Relaxed crystal structures

TaMnPt2Sn2 (P-4m2), relaxed in r2SCAN:
{"group": "P-4m2", "cell": {"a": 4.432, "c": 6.186}, "sites": [["Mn", "1a", 0, 0, 0], ["Ta", "1c", 0.5, 0.5, 0.5], ["Sn", "1b", 0.5, 0.5, 0], ["Sn", "1d", 0, 0, 0.5], ["Pt", "2g", 0, 0.5, 0.2655]]}

CoPt2Zn (I4/mmm), relaxed in r2SCAN:
{"group": "I4/mmm", "cell": {"a": 3.941, "c": 7.132}, "sites": [["Co", "2a", 0, 0, 0], ["Zn", "2b", 0, 0, 0.5], ["Pt", "4d", 0, 0.5, 0.25]]}

Pt2CoGa (I4/mmm), relaxed in r2SCAN:
{"group": "I4/mmm", "cell": {"a": 3.925, "c": 7.243}, "sites": [["Co", "2a", 0, 0, 0], ["Ga", "2b", 0, 0, 0.5], ["Pt", "4d", 0, 0.5, 0.25]]}

CoPd3Pt2 (P-62m), relaxed in r2SCAN:
{"group": "P-62m", "cell": {"a": 4.731, "c": 4.522}, "sites": [["Co", "1a", 0, 0, 0], ["Pt", "2c", "1/3", "2/3", 0], ["Pd", "3g", 0.329, 0, 0.5]]}

CoNiPt3Cu (P-6), relaxed in r2SCAN:
{"group": "P-6", "cell": {"a": 4.707, "c": 4.254}, "sites": [["Co", "1a", 0, 0, 0], ["Ni", "1c", "1/3", "2/3", 0], ["Cu", "1e", "2/3", "1/3", 0], ["Pt", "3k", 0.3337, -0.0006, 0.5]]}
